Relaxed structures: P-4m2 InGaAs2(001) [zincblende (100)] on I41/a BaMoO4(001)

2 cells of InGaAs2(001) on 1 of BaMoO4(001), with [110] along [100]; the film is strained by −4.3% and −4.3% in the plane and +4.2% along its normal. The learned potential PET-MAD placed the film on the substrate, for up to three pairs of terminations. DFT then relaxed up to 6 Å on each side of the interface, with the rest of the substrate held and the rest of the film rigid, and the same atoms of each slab alone.

The interface (16 As, 6 Ba, 8 Ga, 8 In, 6 Mo and 24 O atoms), relaxed in r2SCAN+rVV10:
68
Lattice="5.5882 0 0 0 5.5882 0 0 0 56" pbc="T T F"
O 4.354 2.029 7.142
O 1.219 3.564 7.141
Mo 5.584 2.792 8.133
Ba 2.793 5.587 8.078
O 0.779 1.482 9.071
O 4.805 4.098 9.08
O 3.495 1.492 10.242
O 2.093 4.094 10.243
Ba 5.588 0.001 11.222
Mo 2.795 2.794 11.225
O 1.496 2.102 12.216
O 4.093 3.486 12.216
O 4.093 0.692 13.387
O 1.496 4.896 13.387
Mo 2.794 0 14.379
Ba 0 2.794 14.379
O 2.102 1.299 15.372
O 3.486 4.29 15.372
O 4.896 1.299 16.543
O 0.692 4.29 16.543
Mo 0 0 17.536
Ba 2.794 2.794 17.536
O 1.299 0.692 18.528
O 4.29 4.896 18.528
O 4.29 2.102 19.7
O 1.299 3.486 19.7
Mo 0.001 2.793 20.685
Ba 2.796 5.587 20.705
O 0.67 1.487 21.674
O 4.922 4.1 21.676
O 3.427 1.488 22.932
O 2.171 4.101 22.936
Ba 0.004 -0.001 23.878
Mo 2.801 2.793 23.936
O 1.343 2.117 24.762
O 4.262 3.465 24.761
Ga 0.009 2.792 26.225
As 4.035 1.104 26.807
As 1.573 4.48 26.805
In 2.804 2.793 28.414
In 0.011 5.587 28.582
As 1.433 1.437 30.173
As 4.18 4.145 30.173
Ga 0.012 2.79 31.58
Ga 2.806 5.584 31.58
As 4.201 1.397 32.998
As 1.407 4.191 32.998
In 2.805 2.793 34.669
In 0.011 5.587 34.669
As 1.409 1.396 36.339
As 4.204 4.19 36.339
Ga 0.012 2.79 37.759
Ga 2.806 5.584 37.759
As 4.201 1.397 39.177
As 1.407 4.191 39.177
In 2.805 2.793 40.848
In 0.011 5.587 40.848
As 1.409 1.396 42.518
As 4.204 4.19 42.518
Ga 0.012 2.79 43.938
Ga 2.806 5.584 43.938
As 4.202 1.39 45.343
As 1.412 4.19 45.343
In 2.808 2.789 47.036
In 0.011 5.581 47.035
As 1.189 1.611 48.786
As 4.425 3.962 48.791
Ga 2.807 5.583 48.851

The strained slab of P-4m2 InGaAs2(001) [zincblende (100)] alone (16 As, 8 Ga and 8 In atoms), relaxed in r2SCAN+rVV10:
32
Lattice="5.5882 0 0 0 5.5882 0 0 0 35.84" pbc="T T F"
Ga 0.013 2.792 6.817
As 3.988 1.179 6.9
As 1.626 4.405 6.899
In 2.807 2.792 8.658
In 0.012 5.587 8.658
As 1.409 1.396 10.334
As 4.208 4.185 10.334
Ga 0.015 2.79 11.746
Ga 2.809 5.584 11.746
As 4.204 1.396 13.164
As 1.409 4.19 13.164
In 2.808 2.793 14.835
In 0.014 5.587 14.835
As 1.412 1.395 16.505
As 4.206 4.189 16.505
Ga 0.015 2.79 17.924
Ga 2.809 5.584 17.924
As 4.204 1.396 19.343
As 1.409 4.19 19.343
In 2.808 2.793 21.014
In 0.014 5.587 21.014
As 1.412 1.395 22.683
As 4.206 4.189 22.683
Ga 0.015 2.79 24.103
Ga 2.809 5.584 24.103
As 4.204 1.389 25.509
As 1.414 4.189 25.509
In 2.811 2.789 27.201
In 0.013 5.581 27.201
As 1.192 1.61 28.952
As 4.428 3.962 28.957
Ga 2.809 5.582 29.017

The interface (16 As, 6 Ba, 8 Ga, 8 In, 6 Mo and 24 O atoms), relaxed in r2SCAN+rVV10:
68
Lattice="5.5882 0 0 0 5.5882 0 0 0 56" pbc="T T F"
O 4.354 2.029 7.071
O 1.219 3.564 7.07
Ba 2.793 5.587 8.007
Mo 5.584 2.792 8.062
O 0.779 1.482 9.001
O 4.805 4.098 9.009
O 3.495 1.492 10.172
O 2.093 4.094 10.172
Ba 5.588 0.001 11.152
Mo 2.795 2.794 11.155
O 1.496 2.102 12.145
O 4.093 3.486 12.145
O 4.093 0.692 13.316
O 1.496 4.896 13.316
Mo 2.794 0 14.309
Ba 0 2.794 14.309
O 2.102 1.299 15.301
O 3.486 4.29 15.301
O 4.896 1.299 16.473
O 0.692 4.29 16.473
Mo 0 0 17.465
Ba 2.794 2.794 17.465
O 1.299 0.692 18.458
O 4.29 4.896 18.458
O 4.29 2.102 19.629
O 1.299 3.486 19.629
Mo 0.001 2.794 20.621
Ba 2.795 5.587 20.611
O 0.688 1.497 21.616
O 4.907 4.092 21.616
O 3.501 1.488 22.764
O 2.101 4.109 22.776
Mo 2.804 2.795 23.732
Ba 0.005 0.002 23.836
O 1.467 2.097 24.676
O 4.149 3.482 24.673
In 0.016 2.793 26.445
As 3.951 1.013 26.999
As 1.669 4.572 26.998
Ga 2.81 2.793 28.404
Ga 0.017 5.587 28.543
As 1.422 1.436 29.906
As 4.199 4.149 29.905
In 0.017 2.793 31.567
In 2.811 5.587 31.567
As 4.209 1.395 33.236
As 1.415 4.19 33.236
Ga 2.812 2.79 34.656
Ga 0.018 5.584 34.656
As 1.413 1.396 36.075
As 4.207 4.19 36.075
In 0.017 2.793 37.746
In 2.811 5.587 37.746
As 4.209 1.395 39.415
As 1.415 4.19 39.415
Ga 2.812 2.79 40.835
Ga 0.018 5.584 40.835
As 1.413 1.396 42.253
As 4.207 4.19 42.253
In 0.017 2.793 43.924
In 2.811 5.587 43.924
As 4.197 1.383 45.583
As 1.427 4.202 45.587
Ga 0.016 0 47.036
Ga 2.811 2.787 47.034
As 1.085 1.723 48.527
As 4.537 3.859 48.526
In 2.803 5.575 48.89

The strained slab of P-4m2 InGaAs2(001) [zincblende (100)] alone (16 As, 8 Ga and 8 In atoms), relaxed in r2SCAN+rVV10:
32
Lattice="5.5882 0 0 0 5.5882 0 0 0 35.84" pbc="T T F"
In 0.018 2.796 6.755
As 3.886 1.077 7.145
As 1.738 4.516 7.145
Ga 0.017 0.002 8.643
Ga 2.811 2.796 8.643
As 1.405 1.408 10.08
As 4.219 4.182 10.08
In 2.811 0 11.743
In 0.017 2.794 11.743
As 4.209 1.397 13.413
As 1.415 4.191 13.413
Ga 2.812 2.791 14.832
Ga 0.018 5.585 14.832
As 1.412 1.397 16.251
As 4.206 4.191 16.251
In 2.811 0 17.922
In 0.017 2.794 17.922
As 4.209 1.397 19.592
As 1.415 4.191 19.592
Ga 2.812 2.791 21.011
Ga 0.018 5.585 21.011
As 1.412 1.397 22.43
As 4.206 4.191 22.43
In 2.811 0 24.101
In 0.017 2.794 24.101
As 4.196 1.384 25.759
As 1.427 4.203 25.763
Ga 0.016 0.001 27.212
Ga 2.811 2.788 27.211
As 1.085 1.724 28.704
As 4.537 3.86 28.703
In 2.803 5.576 29.066
